Relaxed point defects in SrYGa3O7 (Cmm2)

Each is one defect in a periodic cell, named by the atoms that it adds and removes. Nearby atoms may have rearranged, and its site needn't be the most stable one. Unless it was free, the lattice is the bulk crystal's, which may come from another functional.

One O vacancy (Ga12O27Sr4Y4, charge +2), loosely relaxed in r2SCAN:
47
Lattice="-5.5364 -5.6818 5.2394 5.5364 -5.6818 5.2394 -5.5364 5.6818 5.2394" pbc="T T T"
Ga -1.938 0.001 2.617
O -1.436 -3.403 3.808
O 1.432 -3.399 3.804
O -1.698 -0.002 4.339
Sr 0.001 -1.878 5.302
Y -3.812 -0.002 5.422
O 0.002 -4.312 6.253
O -5.538 -1.42 6.296
O -5.538 1.421 6.294
O -2.481 -1.389 6.746
O -2.481 1.389 6.743
O -3.332 -7.096 6.767
O 3.329 -7.096 6.769
O -3.334 -4.265 6.768
O 3.341 -4.263 6.77
O -0.001 0 6.991
Ga -1.666 0.001 7.712
Ga -3.597 -5.681 7.857
Ga -8.258 -2.805 7.865
Ga -2.814 -2.807 7.865
Ga -8.262 2.808 7.867
Ga -2.814 2.806 7.862
Ga 0 -7.222 8.052
Ga -0.001 -4.142 8.05
Ga -5.536 -1.602 8.102
Ga -5.538 1.604 8.101
O -1.445 -7.972 8.913
O 1.448 -7.96 8.921
O -1.444 -3.393 8.915
O 1.448 -3.4 8.914
O -6.971 -2.276 9.049
O -4.102 -2.279 9.048
O -5.537 0.001 9.02
O -0.005 -5.681 9.085
O -9.324 -0.001 9.514
O -1.752 -0.001 9.514
O -3.84 -5.681 9.578
Sr -0.004 -9.45 10.38
Sr 0.002 -1.913 10.381
Sr -5.538 -3.804 10.543
Y -7.287 -0.001 10.466
Y -3.785 -0.004 10.465
Y -1.725 -5.679 10.664
O -5.535 -1.372 11.493
O -3.057 -7.069 11.986
O -3.059 -4.291 11.986
Ga -3.873 -5.68 12.953

One O vacancy (Ga12O27Sr4Y4, charge +1, atomic moments summing to 0.6 μB), relaxed in r2SCAN:
47
Lattice="-5.5364 -5.6818 5.2394 5.5364 -5.6818 5.2394 -5.5364 5.6818 5.2394" pbc="T T T"
Ga -1.514 0 2.52
Ga -2.717 -2.834 2.621
O -1.428 -3.378 3.796
O 1.423 -3.37 3.791
O -1.714 0.001 4.293
Y -1.781 -5.683 5.321
Y 1.78 -5.684 5.322
Sr 0 -1.865 5.296
Y -3.776 -0.002 5.367
O 0.002 -4.298 6.276
O -5.538 -1.413 6.298
O -5.539 1.414 6.297
O -2.483 1.395 6.748
O -3.314 -7.078 6.757
O 3.317 -7.079 6.761
O -3.316 -4.285 6.759
O 3.323 -4.282 6.759
O -2.482 -1.396 6.751
O -0.001 0.001 7.012
Ga -1.679 0 7.719
Ga -4.019 -5.682 7.76
Ga -8.251 -2.846 7.858
Ga -2.822 -2.845 7.856
Ga -2.822 2.845 7.853
Ga -0.001 -7.238 8.075
Ga -0.001 -4.126 8.074
Ga -5.537 -1.579 8.11
Ga -5.538 1.582 8.109
O -1.434 -8.011 8.924
O 1.439 -7.992 8.935
O -1.434 -3.356 8.928
O 1.438 -3.366 8.93
O -6.964 -2.301 9.036
O -4.111 -2.306 9.034
O -0.008 -5.682 9.084
O -5.535 0.001 9.073
O -3.821 -5.681 9.533
O -9.315 0.001 9.522
O -1.764 0 9.519
Sr 0 -9.457 10.4
Sr 0.001 -1.906 10.4
Sr -5.538 -3.816 10.535
Y -1.763 -5.679 10.614
O -5.534 -1.385 11.516
O -3.057 -7.077 11.993
O -3.059 -4.284 11.995
Ga -3.861 -5.681 12.961

One Sr vacancy (Ga12O28Sr3Y4, charge -2), relaxed in r2SCAN:
47
Lattice="-5.5364 -5.6818 5.2394 5.5364 -5.6818 5.2394 -5.5364 5.6818 5.2394" pbc="T T T"
Ga -1.662 0.023 2.479
Ga -2.753 -2.821 2.635
O -1.393 -3.363 3.726
O 1.417 -3.402 3.739
O -1.732 -0.034 4.291
Sr 0.009 -1.877 5.201
Y -3.78 -0.052 5.328
Y -1.748 -5.71 5.426
Y 1.731 -5.734 5.403
O -0.017 -4.252 6.264
O -5.533 -1.159 6.303
O -5.515 1.517 6.264
O -3.206 -7.109 6.733
O 3.18 -7.111 6.728
O -2.507 -1.397 6.719
O -2.359 1.433 6.762
O -2.807 -4.411 6.894
O 2.763 -4.431 6.888
O -5.551 -5.549 7.005
O 0.01 -0.137 7.049
Ga -3.904 -5.655 7.718
Ga -1.686 -0.021 7.715
Ga 2.739 -2.836 7.806
Ga -2.781 -8.496 7.879
Ga -2.743 -2.841 7.856
Ga -5.54 -1.661 8.023
Ga -0.003 -4.022 8.072
Ga -5.534 1.505 8.071
Ga 0.008 -7.278 8.198
O 1.346 -3.127 8.935
O -6.884 -2.581 8.856
O -4.173 -2.503 8.913
O -1.551 -7.754 9.009
O 1.541 -7.811 9.018
O 0.038 -5.598 9.037
O -1.389 -3.238 9.005
O -5.561 -0.086 9.064
O -9.057 -0.176 9.443
O -1.998 -0.196 9.45
O -3.824 -5.702 9.528
Y -1.742 -5.698 10.533
Sr -5.536 -3.909 10.48
Sr -0.004 -1.654 10.462
O -5.546 -1.471 11.596
O -3.002 -7.063 11.924
O -3.151 -4.254 11.99
Ga -3.823 -5.706 12.945

One Y vacancy (Ga12O28Sr4Y3, charge -3), loosely relaxed in r2SCAN:
47
Lattice="-5.5364 -5.6818 5.2394 5.5364 -5.6818 5.2394 -5.5364 5.6818 5.2394" pbc="T T T"
O -0.037 -0.002 1.827
Ga -1.719 -0.001 2.44
O -1.104 -2.729 3.305
O 1.474 -3.673 3.825
O -1.875 -0.001 4.234
Sr 0.069 -1.868 5.199
Y 1.597 -5.685 5.281
Sr -5.531 -3.866 5.379
Y -3.743 -0.004 5.376
Sr -5.532 3.862 5.378
O -5.487 -1.363 6.266
O -5.485 1.36 6.266
O 0.252 -4.031 6.37
O 2.999 -7.012 6.637
O 2.999 -4.353 6.633
O -2.383 -1.385 6.737
O -2.38 1.38 6.733
O -3.407 -7.286 6.91
O -3.405 -4.083 6.909
Ga -3.834 -5.684 7.679
Ga -1.557 -0.003 7.708
Ga 2.761 -8.404 7.807
Ga 2.758 -2.961 7.803
Ga -2.797 -2.735 7.941
Ga -2.795 2.729 7.938
Ga 0.01 -7.311 8.132
Ga 0.007 -4.056 8.131
Ga -5.593 -1.544 8.09
Ga -5.591 1.541 8.089
O -6.646 -2.953 8.545
O -1.409 -8.086 9.014
O -0.034 -5.684 9.041
O -1.414 -3.29 9.019
O -5.914 0 9.004
O 1.479 -8.01 9.061
O 1.475 -3.353 9.057
O -4.066 -2.016 9.067
O -3.65 -5.685 9.519
O -9.852 -0.001 9.523
O -1.83 -0.005 9.469
Sr -5.476 -3.817 10.438
Y -1.699 -5.68 10.678
O -5.288 -1.652 11.61
O -2.957 -7.039 12.133
O -5.466 -5.683 12.091
O -2.954 -4.327 12.138
Ga -3.879 -5.684 13.066

One Y vacancy (Ga12O28Sr4Y3, charge -2, atomic moments summing to 0.9 μB), loosely relaxed in r2SCAN:
47
Lattice="-5.5364 -5.6818 5.2394 5.5364 -5.6818 5.2394 -5.5364 5.6818 5.2394" pbc="T T T"
O -0.113 -0.001 1.808
Ga -1.806 -0.004 2.414
Ga 2.74 -2.918 2.782
O -1.061 -2.705 3.207
O 1.497 -3.8 3.85
O -1.93 -0.003 4.222
Sr 0.036 -1.887 5.184
Y 1.282 -5.683 5.426
Sr -5.532 -3.782 5.445
Sr -5.534 3.779 5.447
Y -3.707 -0.002 5.501
O -5.392 -1.352 6.256
O -5.393 1.347 6.255
O 0.049 -4.06 6.378
O 2.857 -6.996 6.625
O 2.853 -4.375 6.628
O -2.289 -1.411 6.843
O -2.287 1.407 6.839
O -3.495 -7.309 6.972
O -3.49 -4.062 6.97
Ga -3.922 -5.685 7.71
Ga -1.411 -0.002 7.685
Ga 2.78 -2.928 7.756
Ga -2.799 -2.769 8.023
Ga -5.588 -1.516 8.066
Ga -5.586 1.514 8.066
Ga 0.02 -7.324 8.161
Ga 0.018 -4.041 8.161
O -6.601 -2.977 8.449
O 1.401 -8.282 8.938
O 1.398 -3.081 8.937
O 0.221 -5.683 9.035
O -6.045 0 8.977
O -1.488 -7.865 9.114
O -1.49 -3.503 9.117
O -4.043 -1.89 9.091
O -3.737 -5.683 9.535
O -9.859 -0.002 9.466
O -1.186 -0.001 9.46
Sr -5.503 -3.798 10.424
Y -1.681 -5.684 10.532
O -5.489 -1.621 11.617
O -5.371 -5.683 12.004
O -2.841 -7.016 12.082
O -2.839 -4.354 12.085
Ga -3.801 -5.685 12.96
Ga -2.754 -2.758 12.995

One interstitial Ga atom (Ga13O28Sr4Y4, charge +3), loosely relaxed in r2SCAN:
49
Lattice="-5.5364 -5.6818 5.2394 5.5364 -5.6818 5.2394 -5.5364 5.6818 5.2394" pbc="T T T"
Ga -1.613 0.055 2.376
Ga -2.762 -2.84 2.702
O -1.459 -3.472 3.83
O 1.479 -3.035 3.814
O -1.823 0.097 4.162
Sr -5.458 3.888 5.224
Y -1.719 -5.714 5.281
Sr -5.128 -3.888 5.288
Sr -0.4 -1.792 5.286
Y -3.811 0.032 5.283
O 0.148 -4.373 6.234
O -5.677 -1.309 6.233
O -5.458 1.601 6.397
O 3.217 -4.068 6.634
O -3.028 -7.025 6.705
O -2.99 -4.3 6.75
O -2.501 1.344 6.704
O 3.16 -7.111 6.796
O -2.537 -1.384 6.751
O -5.454 -5.639 7.006
O -0.076 -0.038 7.005
Ga -3.788 -5.678 7.768
Ga -1.742 -0.003 7.768
Ga -2.765 -2.842 7.876
Ga 0.006 -4.147 8.021
Ga -5.534 -1.535 8.02
Ga -8.301 -2.838 8.059
Ga -0.055 -7.324 8.208
Ga -5.471 1.642 8.209
O -0.152 -5.701 9.039
O 1.435 -3.524 9.04
O -1.368 -3.305 8.981
O -4.162 -2.381 8.979
O -6.964 -2.153 9.042
O -5.374 0.019 9.04
O -1.47 -8.328 9.052
O 1.469 -7.893 9.069
O -9.248 -0.098 9.399
O -3.604 -5.696 9.551
O -1.924 0.016 9.551
Ga -2.763 -8.521 10.462
Sr -5.609 -3.89 10.458
Y -1.693 -5.205 10.596
Y -3.834 -0.474 10.598
O -5.604 -1.601 11.636
O -3.212 -7.294 11.872
O -3.15 -4.251 12.034
Ga -3.916 -5.733 12.852
Ga -8.301 -2.841 12.89

One interstitial Ga atom (Ga13O28Sr4Y4, charge +2, atomic moments summing to 0.8 μB), loosely relaxed in r2SCAN:
49
Lattice="-5.5364 -5.6818 5.2394 5.5364 -5.6818 5.2394 -5.5364 5.6818 5.2394" pbc="T T T"
Ga -1.579 0.023 2.44
Ga -2.764 -2.841 2.715
O 1.382 -2.904 3.626
O -1.476 -3.511 3.839
O -4.053 -2.172 3.84
O -1.774 0.031 4.227
Ga 2.769 -2.842 5.195
Sr -5.512 3.881 5.225
Y -1.711 -5.662 5.258
Sr -5.18 -3.867 5.303
Sr -0.351 -1.813 5.299
Y -3.82 -0.019 5.262
O 0.115 -4.351 6.253
O -5.641 -1.33 6.254
O -5.552 1.561 6.342
O -2.935 -6.982 6.684
O -3.008 -4.282 6.742
O -2.518 -1.403 6.743
O -2.594 1.3 6.688
O 3.19 -7.124 6.811
O 3.209 -4.149 6.757
O -5.437 -5.676 7.006
O -0.092 -0.003 7.005
Ga -3.769 -5.688 7.756
Ga -1.759 0.004 7.756
Ga -2.764 -2.843 7.883
Ga -0.001 -4.16 8.049
Ga -5.527 -1.521 8.049
Ga -8.3 -2.838 8.077
Ga -5.489 1.659 8.15
Ga -0.039 -7.341 8.151
O -1.38 -8.453 8.869
O -0.201 -5.735 9.028
O -1.372 -3.307 8.983
O -4.158 -2.379 8.981
O -5.324 0.054 9.029
O 1.436 -3.549 9.069
O -6.966 -2.126 9.071
O -3.64 -5.619 9.542
O -1.887 -0.067 9.542
O -9.295 -0.027 9.462
Sr -5.552 -3.88 10.46
Y -1.734 -5.297 10.636
Y -3.793 -0.379 10.639
O -5.51 -1.561 11.582
O -3.198 -7.213 11.992
O -3.181 -4.237 12.048
Ga -8.302 -2.84 12.826
Ga -3.948 -5.703 12.914

O in place of one Sr atom (Ga12O29Sr3Y4, charge -4), loosely relaxed in r2SCAN:
48
Lattice="-5.5364 -5.6818 5.2394 5.5364 -5.6818 5.2394 -5.5364 5.6818 5.2394" pbc="T T T"
O 0.001 -1.218 2.44
Ga -1.436 0.085 2.436
O -1.466 -3.453 3.696
O 1.483 -3.456 3.696
O -1.851 0.047 4.254
Sr 0.014 -1.793 4.95
Y -1.778 -5.692 5.288
Y 1.775 -5.7 5.292
Y -3.792 -0.056 5.274
O -0.005 -4.216 6.166
O -5.52 1.508 6.197
O -5.536 -1.206 6.263
O -3.13 -7.011 6.626
O 3.13 -7.011 6.633
O -2.53 -1.377 6.69
O -2.394 1.461 6.709
O -2.84 -4.41 6.838
O 2.83 -4.414 6.844
O 0.005 -0.081 6.881
Ga -1.666 0.01 7.639
Ga -4.102 -5.597 7.671
O -5.539 -4.292 7.658
Ga -2.811 -8.415 7.78
Ga 2.821 -8.42 7.784
Ga -2.799 -2.853 7.806
Ga -0.006 -3.994 7.969
Ga -5.538 -1.722 7.992
Ga -5.529 1.573 8.012
Ga 0.008 -7.24 8.099
O 1.335 -3.097 8.846
O -1.529 -7.767 8.926
O 1.536 -7.785 8.932
O -1.372 -3.177 8.901
O 0.023 -5.566 8.965
O -7.013 -2.258 8.984
O -4.068 -2.258 8.991
O -5.535 -0.044 8.956
O -9.22 -0.083 9.399
O -1.851 -0.104 9.404
O -3.687 -5.63 9.489
Sr -5.541 -3.883 10.28
Sr -0.001 -1.716 10.449
Y -1.734 -5.705 10.493
O -5.533 -1.42 11.513
O -2.99 -7.045 11.905
O -3.122 -4.221 11.945
Ga -3.856 -5.672 12.87
Ga -2.74 -8.522 13.023

O in place of one Y atom (Ga12O29Sr4Y3, charge -1), loosely relaxed in r2SCAN:
48
Lattice="-5.5364 -5.6818 5.2394 5.5364 -5.6818 5.2394 -5.5364 5.6818 5.2394" pbc="T T T"
Ga -1.79 0.115 2.504
Ga -2.709 -2.717 2.569
Ga 2.761 -2.938 2.71
O -1.022 -2.754 3.256
O 1.542 -3.684 3.875
O -1.866 -0.036 4.3
O -2.717 -4.878 5.3
Sr 0.054 -1.887 5.256
Y 1.492 -5.643 5.363
Y -3.681 -0.097 5.532
Sr -5.742 3.752 5.47
O -5.399 -1.474 6.227
O -5.388 1.299 6.236
O 0.085 -4.115 6.314
O -3.351 -4.359 6.553
O 2.932 -6.923 6.738
O 2.872 -4.254 6.728
O -2.183 -1.523 6.787
O -3.616 -7.423 6.879
O -2.285 1.314 6.857
O -5.657 -5.543 7.018
Ga -4.003 -5.87 7.705
Ga -2.707 -2.929 7.843
Ga -1.48 -0.081 7.809
Ga 2.725 -2.799 7.853
Ga 0.111 -7.292 8.064
Ga 0.1 -4.093 8.092
Ga -5.591 -1.65 8.051
Ga -5.493 1.515 8.068
O -6.739 -2.924 8.672
O 1.202 -2.821 8.849
O 1.364 -8.379 8.908
O -4.069 -2.368 8.877
O -5.726 -0.069 8.937
O -1.471 -7.764 8.971
O 0.391 -5.692 9.012
O -1.518 -3.74 8.973
O -3.762 -5.703 9.487
O -1.684 -0.088 9.576
O -9.351 0.219 9.762
Sr -0.284 -9.469 10.524
Y -1.641 -5.684 10.493
Sr -5.464 -3.856 10.498
O -5.346 -1.611 11.528
O -2.824 -4.257 12.014
O -2.73 -6.885 12.169
O -5.315 -5.685 12.37
Ga -3.639 -5.538 13.066

O in place of one Y atom (Ga12O29Sr4Y3, charge -3), loosely relaxed in r2SCAN:
48
Lattice="-5.5364 -5.6818 5.2394 5.5364 -5.6818 5.2394 -5.5364 5.6818 5.2394" pbc="T T T"
O -0.071 0.033 1.821
Ga -1.78 -0.029 2.383
O -1.159 -2.601 3.224
O 1.434 -3.588 3.755
O -3.964 -2.117 3.977
O -1.936 0.108 4.171
Y 1.627 -5.551 5.179
Sr 0.08 -1.898 5.178
Sr -5.536 3.891 5.32
Sr -5.565 -3.815 5.376
Y -3.771 -0.044 5.378
O -5.448 1.412 6.213
O 0.206 -4.056 6.33
O -5.548 -1.31 6.26
O 2.904 -6.972 6.567
O 3.01 -4.316 6.584
O -2.37 1.425 6.695
O -2.41 -1.348 6.759
O -3.381 -7.218 6.852
O -3.472 -4.019 6.912
Ga -3.847 -5.648 7.642
Ga 2.706 -2.907 7.705
Ga -1.534 0.053 7.665
Ga 2.634 -8.375 7.759
Ga -2.803 2.782 7.882
Ga -2.859 -2.687 7.965
Ga -5.686 1.64 8.015
Ga -0.041 -4.005 8.094
Ga -5.644 -1.439 8.088
Ga 0.027 -7.293 8.293
O -6.756 -2.782 8.525
O 1.383 -3.164 8.932
O -1.467 -8.012 9.037
O -0.035 -5.606 9.04
O -1.484 -3.3 9.019
O -5.899 0.113 8.99
O -4.132 -1.948 9.077
O -1.83 0.07 9.422
O -3.709 -5.641 9.48
O -9.915 0.08 9.463
Sr -5.652 -4.011 10.2
Y -1.739 -5.62 10.631
O -5.422 -1.414 11.651
O -3.041 -7.035 11.985
O -5.47 -5.709 12.021
O -4.842 -2.793 12.05
O -2.725 -4.412 12.292
Ga -3.889 -5.694 13.014

O in place of one Y atom (Ga12O29Sr4Y3, charge -5), loosely relaxed in r2SCAN:
48
Lattice="-5.5364 -5.6818 5.2394 5.5364 -5.6818 5.2394 -5.5364 5.6818 5.2394" pbc="T T T"
O -0.28 -0.121 1.85
Ga -1.96 0.005 2.516
Ga -2.758 -2.809 2.632
O -1.031 -2.733 3.161
O 1.609 -3.414 3.823
O -4.057 -2.586 3.933
O -1.977 -0.001 4.321
Y 1.678 -5.465 5.052
Sr 0.02 -1.916 5.253
Sr -5.479 3.845 5.328
Sr -5.632 -3.875 5.455
Y -3.797 -0.094 5.687
O -5.528 1.393 6.202
O 0.218 -4.164 6.34
O -5.612 -1.408 6.322
O 3.004 -4.256 6.66
O -2.286 1.434 6.72
O -2.156 -1.702 6.848
O -3.534 -7.234 6.904
O 2.415 -6.897 6.913
O -0.05 -0.067 6.966
O -3.715 -4.08 7.081
Ga -2.476 -8.403 7.807
Ga -4.087 -5.735 7.772
Ga -1.771 -0.07 7.778
O -3.888 -0.095 7.918
Ga 0.064 -4.106 8.114
Ga -2.875 -2.858 8.122
Ga -5.346 1.511 8.052
Ga -5.443 -1.378 8.207
Ga 0.123 -7.343 8.327
O -6.646 -2.772 8.616
O 1.365 -3.031 8.865
O 0.321 -5.677 9.077
O -1.494 -3.673 9.061
O -6.05 0.133 9.121
O -1.495 -7.739 9.299
O -4.093 -2.195 9.372
O -3.869 -5.718 9.584
O -1.683 -0.053 9.602
O -9.79 0.043 9.574
Sr -5.654 -3.914 10.512
Y -1.736 -5.721 10.6
O -6.163 -2.133 12.035
O -3.023 -6.952 12.067
O -3.065 -4.298 12.086
Ga -2.71 -8.478 13.021
Ga -3.965 -5.652 13.075

O in place of one Y atom (Ga12O29Sr4Y3, charge -2, atomic moments summing to 0.9 μB), loosely relaxed in r2SCAN:
48
Lattice="-5.5364 -5.6818 5.2394 5.5364 -5.6818 5.2394 -5.5364 5.6818 5.2394" pbc="T T T"
O -0.143 -0.044 1.79
Ga -1.804 -0.031 2.493
Ga 2.765 -2.849 2.76
O -1.058 -2.728 3.289
O 1.538 -3.674 3.87
O -1.885 0.023 4.3
Sr 0.101 -1.892 5.245
Y 1.463 -5.708 5.368
Sr -5.599 3.753 5.441
Sr -5.702 -3.786 5.467
Y -3.66 0.004 5.584
O 0.123 -4.107 6.331
O -5.367 -1.373 6.251
O -5.336 1.376 6.262
O 2.902 -4.38 6.7
O 2.811 -7.025 6.781
O -3.507 -7.281 6.929
O -2.272 -1.421 6.896
O -2.255 1.419 6.885
O -3.64 -4.017 7.001
Ga -3.957 -5.679 7.713
Ga 2.781 -2.896 7.758
Ga -1.465 -0.002 7.828
Ga -8.27 2.835 7.829
Ga -2.774 -2.822 8.031
Ga 0.093 -7.331 8.102
Ga 0.089 -4.099 8.107
Ga -5.494 -1.564 8.074
Ga -5.517 1.552 8.085
O -6.628 -2.92 8.497
O 1.277 -8.565 8.828
O 1.324 -2.931 8.854
O 0.405 -5.714 9.023
O -5.812 -0.01 8.952
O -1.464 -7.751 9.072
O -1.463 -3.652 9.059
O -4.007 -2.011 9.144
O -3.759 -5.689 9.539
O -9.39 -0.124 9.477
O -1.528 -0.045 9.6
O -8.276 0.52 9.954
Y -1.624 -5.706 10.451
Sr -5.548 -3.801 10.468
O -5.466 -1.592 11.565
O -2.86 -7.065 11.946
O -2.72 -4.383 12.037
O -5.391 -5.674 12.171
Ga -3.716 -5.693 12.834

O in place of one Y atom (Ga12O29Sr4Y3, charge -4, atomic moments summing to 0.9 μB), loosely relaxed in r2SCAN:
48
Lattice="-5.5364 -5.6818 5.2394 5.5364 -5.6818 5.2394 -5.5364 5.6818 5.2394" pbc="T T T"
O -0.278 -0.131 1.85
Ga -1.956 0.007 2.516
Ga -2.777 -2.788 2.637
O -1.042 -2.722 3.147
O 1.59 -3.381 3.854
O -4.029 -2.519 3.981
O -1.971 0.023 4.325
Y 1.702 -5.426 5.076
Sr 0.014 -1.921 5.234
Sr -5.459 3.833 5.331
Sr -5.615 -3.887 5.452
Y -3.796 -0.169 5.642
O -5.521 1.38 6.175
O 0.191 -4.188 6.319
O -5.557 -1.431 6.358
O 3.011 -4.251 6.652
O -3.517 -7.258 6.913
O 2.372 -6.874 6.929
O -2.189 -1.666 6.852
O 0.002 -0.083 6.926
O -2.369 1.338 6.851
O -3.717 -4.093 7.071
Ga -4.082 -5.75 7.761
Ga -1.628 -0.128 7.804
Ga -2.485 -8.407 7.875
O -3.882 0.057 7.909
Ga -5.341 1.572 8.011
Ga 0.029 -4.109 8.093
Ga -2.885 -2.867 8.096
Ga -5.544 -1.451 8.208
Ga 0.116 -7.355 8.337
O -6.717 -2.795 8.676
O 1.312 -3.002 8.814
O 0.296 -5.675 9.06
O -1.517 -3.658 9.054
O -5.959 0.125 9.074
O -1.489 -7.726 9.344
O -4.11 -2.113 9.295
O -3.857 -5.705 9.575
O -1.672 -0.077 9.61
O -9.79 0.06 9.556
Sr -5.6 -3.945 10.482
Y -1.739 -5.694 10.578
O -2.955 -6.925 12.082
O -3.081 -4.263 12.074
O -6.198 -2.287 12.099
Ga -2.746 -8.484 13.009
Ga -3.922 -5.643 13.066

O in place of one Ga atom (Ga11O29Sr4Y4, charge +1), loosely relaxed in r2SCAN:
48
Lattice="-5.5364 -5.6818 5.2394 5.5364 -5.6818 5.2394 -5.5364 5.6818 5.2394" pbc="T T T"
O 0 -0.238 1.725
Ga -1.637 0.023 2.462
Ga -2.804 -2.832 2.697
O -1.397 -3.418 3.713
O 1.4 -3.402 3.698
O -1.697 0.082 4.26
Sr 0.017 -1.877 5.203
Sr -5.54 -3.951 5.265
Y -3.634 0.201 5.271
O 0 -4.389 6.205
O -5.528 1.413 6.191
O 3.264 -4.199 6.749
O -2.589 -1.313 6.746
O -2.966 -7.019 6.835
O -3.252 -4.192 6.759
O -5.572 -1.354 6.826
O -2.395 1.46 6.752
O 2.967 -7.026 6.853
O 0.002 -0.085 6.962
Ga -3.897 -5.658 7.698
Ga -1.664 0.011 7.703
Ga -8.235 -2.774 7.834
Ga -2.726 -8.503 7.924
Ga -2.839 -2.773 7.873
Ga 0.007 -4.182 8.006
Ga -5.534 1.603 7.972
O -5.549 -1.481 8.121
Ga 0.006 -7.294 8.162
O -1.428 -3.411 8.895
O 1.431 -3.372 8.873
O -5.537 -0.123 8.881
O -1.41 -8.031 9.1
O 1.412 -8.042 9.108
O 0.017 -5.697 9.12
O -7.174 -2.178 9.235
O -3.875 -2.191 9.287
O -3.839 -5.598 9.496
O -9.346 -0.01 9.5
O -1.715 -0.022 9.503
Sr 0.013 -1.867 10.351
Y -1.891 -5.454 10.495
Sr -5.535 -3.752 10.48
Y -3.739 -0.18 10.559
Y -7.329 -0.134 10.566
O -5.541 -1.453 11.597
O -2.959 -6.995 11.959
O -3.13 -4.225 11.995
Ga -3.865 -5.675 12.939

O in place of one Ga atom (Ga11O29Sr4Y4, charge -1), loosely relaxed in r2SCAN:
48
Lattice="-5.5364 -5.6818 5.2394 5.5364 -5.6818 5.2394 -5.5364 5.6818 5.2394" pbc="T T T"
Ga -1.477 0.061 2.518
Ga -2.762 -2.84 2.666
O 1.434 -3.302 3.557
O -1.44 -3.543 3.75
O -1.741 -0.119 4.293
Sr 0.207 -1.935 5.167
Y -3.875 -0.044 5.253
Sr -5.494 3.956 5.259
Y 1.827 -5.759 5.423
O 0.221 -4.274 6.142
O -5.741 -1.417 6.15
O -5.55 1.427 6.239
O -3.209 -7.09 6.576
O -2.349 1.402 6.576
O 3.365 -7.115 6.824
O 3.073 -4.358 6.792
O -0.205 -0.345 7.044
O -5.324 -5.303 7.063
O -2.127 -4.678 7.066
O -3.377 -1.043 7.086
Ga -2.769 2.842 7.637
Ga -3.605 -5.588 7.713
Ga -1.92 -0.086 7.711
Ga 2.759 -2.835 7.814
Ga -0.408 -4.065 7.903
Ga -5.132 -1.623 7.916
Ga -0.021 -7.164 8.049
Ga -5.503 1.486 8.05
O -2.87 -2.99 8.632
O 1.089 -3.049 8.651
O -6.671 -2.586 8.686
O -1.413 -8.083 8.78
O 1.452 -7.821 8.991
O -0.116 -5.567 8.994
O -5.403 -0.112 8.991
O -1.699 -3.388 9.422
O -3.896 -2.318 9.438
O -3.75 -5.782 9.512
O -9.334 0.119 9.529
O -1.769 0.071 9.513
Sr -0.184 -9.433 10.399
Sr -5.594 -3.958 10.504
Y -7.191 0.009 10.469
Y -1.82 -5.599 10.666
O -5.513 -1.425 11.479
O -3.072 -7 12.02
O -3.35 -4.244 12.061
Ga -4.055 -5.738 12.991

Ga in place of one O atom (Ga13O27Sr4Y4, charge +1), loosely relaxed in r2SCAN:
48
Lattice="-5.5364 -5.6818 5.2394 5.5364 -5.6818 5.2394 -5.5364 5.6818 5.2394" pbc="T T T"
Ga -1.347 0.243 2.431
Ga -0.019 -1.932 2.826
O 1.302 -3.28 3.647
O -1.316 -3.265 3.652
O -1.728 -0.049 4.22
Y -3.717 -0.049 5.32
Y 1.79 -5.76 5.43
Y -1.811 -5.693 5.477
Sr 0.014 -1.872 5.699
O -5.528 1.313 6.215
O -0.017 -4.323 6.302
O -5.503 -1.45 6.309
O -3.162 -4.204 6.718
O 3.104 -4.24 6.681
O -3.217 -6.92 6.793
O 3.213 -6.935 6.781
O -2.375 -1.356 6.779
O -2.534 1.433 6.751
Ga -4.226 -5.447 7.675
Ga -2.81 -8.423 7.798
Ga 2.798 -8.427 7.792
Ga -1.696 0.105 7.756
Ga -2.764 -2.812 7.871
Ga -5.551 1.309 8.009
Ga -0.003 -7.305 8.088
Ga 0.003 -4.166 8.108
Ga -5.527 -1.674 8.112
O 1.433 -8.078 8.941
O 1.392 -3.286 8.913
O -1.461 -8.023 8.959
O -1.419 -3.38 8.969
O -6.94 -2.464 8.961
O -4.063 -2.295 9.046
O 0.034 -5.734 9.066
O -5.592 -0.09 9.125
O -3.819 -5.681 9.464
O -9.266 0.016 9.539
O -1.785 0.013 9.541
Sr 0 -1.8 10.298
Sr -0.01 -9.447 10.426
Y -1.804 -5.696 10.521
Sr -5.516 -3.869 10.468
O -5.549 -1.459 11.534
O -3.106 -7.014 11.995
O -2.989 -4.248 11.977
O -5.523 -5.533 12.349
Ga -3.811 -5.579 12.992
Ga -2.767 -8.501 13.053

Ga in place of one Sr atom (Ga13O28Sr3Y4, charge +1), relaxed in r2SCAN:
48
Lattice="-5.5364 -5.6818 5.2394 5.5364 -5.6818 5.2394 -5.5364 5.6818 5.2394" pbc="T T T"
Ga -1.605 0.27 2.355
Ga -2.721 -2.789 2.712
O -1.398 -3.393 3.792
O 1.408 -3.381 3.789
O -1.689 0.068 4.156
Sr 0.001 -1.834 5.239
Ga -5.508 -3.323 5.282
Y -3.669 0.225 5.316
Y -1.742 -5.684 5.365
Y 1.74 -5.69 5.372
O -5.534 -1.714 6.223
O -0.007 -4.317 6.281
O -5.537 1.297 6.312
O -5.535 -4.873 6.628
O -2.854 -4.213 6.706
O 2.836 -4.225 6.724
O -2.517 -1.268 6.721
O -2.427 1.513 6.754
O -3.183 -6.996 6.887
O 3.221 -7.007 6.878
O -0.003 -0.013 7.03
Ga -3.924 -5.409 7.595
Ga -1.68 0.091 7.738
Ga -2.692 -2.743 7.839
Ga -2.798 -8.473 7.95
Ga -0.005 -4.173 8.084
Ga -5.54 -1.72 8.072
Ga -5.529 1.517 8.118
Ga 0.007 -7.382 8.156
O -6.962 -2.473 8.938
O -4.128 -2.499 8.927
O -1.409 -3.387 9.015
O 1.39 -3.372 9.014
O -5.53 -0.109 9.014
O -1.273 -8.399 9.087
O 1.316 -8.342 9.11
O -0.009 -5.779 9.084
O -3.851 -5.617 9.396
O -9.198 -0.166 9.497
O -1.901 -0.197 9.486
Sr -0.012 -1.706 10.394
Sr -5.542 -3.834 10.506
Y -1.876 -5.44 10.557
O -5.524 -1.464 11.608
O -3.021 -6.946 11.966
O -3.119 -4.165 12.001
Ga -3.864 -5.59 12.981
Ga -2.853 -8.426 13.082
